Relaxed surfaces of CrV5Ga3N3 (C2/m)

Miller indices refer to the conventional cell with roughly a = 15.0 Å, b = 2.9 Å, c = 12.9 Å, beta = 90.1°. A slab's termination, or an adsorbate's site, needn't be the most stable one. Unless it was free, the lattice is the bulk crystal's, which may come from another functional.

A (100) slab (4 Cr, 12 Ga, 12 N and 20 V atoms, net moment 2.4 μB), relaxed in r2SCAN with the first 22 atoms held:
48
Lattice="2.9014 0 0 0 12.9581 0 0 0 30.2675" pbc="T T F"
V 0 1.092 12.239
V 0 5.334 12.233
Ga 0 9.698 12.248
Ga 1.451 3.202 13.067
V 1.451 7.592 13.089
V 1.451 11.827 13.072
N 0 6.463 13.896
N 0 12.942 13.896
V 1.451 1.098 14.72
V 1.451 5.334 14.703
Ga 1.451 9.724 14.724
Ga 0 3.228 15.544
V 0 7.591 15.559
V 0 11.833 15.552
N 1.451 6.456 16.378
N 1.451 12.927 16.388
Cr 0 1.143 17.166
V 0 5.33 17.195
Ga 0 9.69 17.199
Ga 1.451 3.219 18.037
V 1.451 7.579 18.041
Cr 1.451 11.766 18.069
Ga 0 9.714 7.401
V 1.451 7.622 8.278
V 1.451 11.812 8.289
N 0 0.064 8.902
N 0 6.409 8.851
Cr 1.451 1.143 9.691
V 1.451 5.429 9.759
Ga 1.451 9.707 9.816
Ga 0 3.271 10.431
V 0 7.582 10.607
Cr 0 11.818 10.625
N 1.451 0.027 11.398
N 1.451 6.45 11.413
N 0 6.477 18.868
N 0 12.886 18.867
V 1.451 1.06 19.684
V 1.451 5.348 19.685
Ga 1.451 9.69 19.886
Ga 0 3.207 20.451
V 0 7.488 20.528
V 0 11.904 20.53
N 1.451 6.508 21.447
N 1.451 12.862 21.45
V 0 1.116 21.996
V 0 5.29 21.995
Ga 1.451 3.206 22.884

A (20-1) slab (8 Cr, 24 Ga, 24 N and 40 V atoms), relaxed in r2SCAN with the first 32 atoms held:
96
Lattice="2.9014 0 0 0 29.9164 0 0 0 26.5767" pbc="T T F"
V 1.451 0.806 11.62
V 0 5.735 11.579
Ga 1.451 10.724 11.577
V 0 15.765 11.62
V 1.451 20.693 11.579
Ga 0 25.682 11.577
N 1.451 14.382 11.768
N 0 29.34 11.768
Ga 0 3.057 11.941
V 0 12.989 11.914
Ga 1.451 18.015 11.941
V 1.451 27.947 11.914
V 1.451 8.078 11.963
V 0 23.036 11.963
N 1.451 6.268 12.848
N 0 21.226 12.848
Cr 1.451 4.424 13.729
Ga 0 9.515 13.737
Cr 0 19.382 13.729
Ga 1.451 24.473 13.737
V 1.451 14.521 13.78
V 0 29.479 13.78
N 0 13.141 13.918
N 1.451 28.099 13.918
Ga 1.451 1.808 14.099
Cr 0 6.899 14.107
V 1.451 11.76 14.056
Ga 0 16.766 14.099
Cr 1.451 21.857 14.107
V 0 26.718 14.056
N 0 5.055 14.988
N 1.451 20.013 14.988
Ga 1.451 13.283 7.22
Ga 0 28.242 7.22
Cr 0 8.021 7.303
Cr 1.451 22.979 7.303
N 0 1.844 7.352
N 1.451 16.802 7.352
V 1.451 3.175 7.472
V 0 18.133 7.472
Ga 0 5.41 7.64
Ga 1.451 20.368 7.64
V 1.451 0.55 7.688
Cr 1.451 10.677 7.748
V 0 15.508 7.688
Cr 0 25.635 7.748
N 1.451 8.763 8.468
N 0 23.721 8.468
V 1.451 6.943 9.409
Ga 0 12.03 9.443
V 0 21.901 9.409
Ga 1.451 26.988 9.443
V 0 2.041 9.461
V 1.451 16.999 9.461
N 1.451 0.641 9.612
N 0 15.599 9.612
Ga 1.451 4.323 9.828
V 0 9.297 9.768
V 1.451 14.223 9.819
Ga 0 19.281 9.828
V 1.451 24.255 9.768
V 0 29.181 9.819
N 0 7.518 10.675
N 1.451 22.476 10.675
V 0 3.242 15.863
Ga 1.451 8.236 15.902
V 0 13.312 15.876
V 1.451 18.2 15.863
Ga 0 23.194 15.902
V 1.451 28.27 15.876
N 1.451 11.921 16.077
N 0 26.879 16.077
V 0 10.521 16.219
V 1.451 25.48 16.219
Ga 0 0.582 16.331
V 1.451 5.587 16.272
Ga 1.451 15.541 16.331
V 0 20.545 16.272
N 1.451 3.757 17.146
N 0 18.715 17.146
V 1.451 12.008 17.997
V 0 26.966 17.997
Ga 0 7.078 18.077
Ga 1.451 22.036 18.077
V 1.451 2.037 18.211
V 1.451 9.365 18.241
V 0 16.995 18.211
V 0 24.323 18.241
V 0 4.317 18.322
N 0 10.705 18.329
V 1.451 19.275 18.322
N 1.451 25.663 18.329
Ga 0 14.25 18.459
Ga 1.451 29.208 18.459
N 0 2.616 19.18
N 1.451 17.574 19.18

A (201) slab (8 Cr, 24 Ga, 24 N and 40 V atoms, net moment 2.1 μB), relaxed in r2SCAN:
96
Lattice="2.9014 0 0 0 29.8598 0 0 0 27.4817" pbc="T T F"
N 0 1.993 7.375
Ga 0 13.545 8.139
Ga 1.451 28.524 8.136
V 1.451 18.701 8.199
Cr 0 23.657 8.224
V 1.451 1.401 8.328
V 0 3.696 8.252
Cr 1.451 8.663 8.282
N 0 10.013 8.322
N 1.451 25.007 8.289
Ga 1.451 21.4 8.435
Ga 0 6.407 8.501
V 0 16.291 8.508
V 1.451 11.318 8.619
V 0 26.31 8.598
N 1.451 3.114 9.437
N 0 18.061 9.37
Ga 1.451 14.831 10.232
Ga 0 29.791 10.219
V 1.451 4.934 10.337
V 0 19.905 10.269
V 0 9.83 10.398
V 1.451 24.796 10.361
N 1.451 11.216 10.539
N 0 26.178 10.519
V 1.451 17.504 10.646
Ga 0 22.529 10.645
V 0 2.584 10.711
Ga 1.451 7.563 10.715
V 0 12.605 10.721
V 1.451 27.559 10.722
N 1.451 19.316 11.542
N 0 4.373 11.6
Ga 0 16.096 12.42
V 1.451 21.112 12.426
Ga 1.451 1.181 12.458
V 0 6.167 12.522
V 1.451 11.088 12.536
V 0 26.029 12.515
N 0 12.468 12.694
N 1.451 27.403 12.694
Cr 1.451 13.878 12.76
V 0 18.746 12.808
Ga 1.451 23.775 12.83
Cr 0 28.821 12.765
V 1.451 3.827 12.886
Ga 0 8.837 12.884
N 0 20.555 13.705
N 1.451 5.608 13.777
Ga 1.451 17.325 14.598
V 0 22.335 14.596
Ga 0 2.388 14.652
V 1.451 7.416 14.674
Cr 0 12.284 14.722
Cr 1.451 27.202 14.717
N 1.451 13.694 14.788
N 0 28.619 14.788
V 0 15.074 14.946
V 1.451 0.134 14.967
V 1.451 19.995 14.959
Ga 0 24.981 15.024
V 0 5.05 15.056
Ga 1.451 10.067 15.061
N 0 6.846 15.94
N 1.451 21.789 15.882
Ga 1.451 3.634 16.837
V 0 8.658 16.836
V 1.451 13.558 16.761
Ga 0 18.599 16.767
V 1.451 23.578 16.77
V 0 28.463 16.76
N 0 14.946 16.943
N 1.451 29.845 16.963
V 0 1.366 17.121
V 1.451 16.333 17.084
V 0 21.229 17.145
V 1.451 6.257 17.213
Ga 0 11.332 17.25
Ga 1.451 26.232 17.263
N 0 23.049 18.045
N 1.451 8.102 18.112
V 0 14.845 18.863
V 1.451 29.712 18.884
Ga 0 4.762 19.047
V 1.451 9.871 18.974
Ga 1.451 19.755 18.981
N 0 1.155 19.193
N 1.451 16.149 19.16
Cr 0 17.499 19.199
V 1.451 22.466 19.229
V 0 24.761 19.153
Cr 1.451 2.505 19.258
V 0 7.461 19.283
Ga 1.451 12.617 19.343
Ga 0 27.498 19.345
N 1.451 24.169 20.107
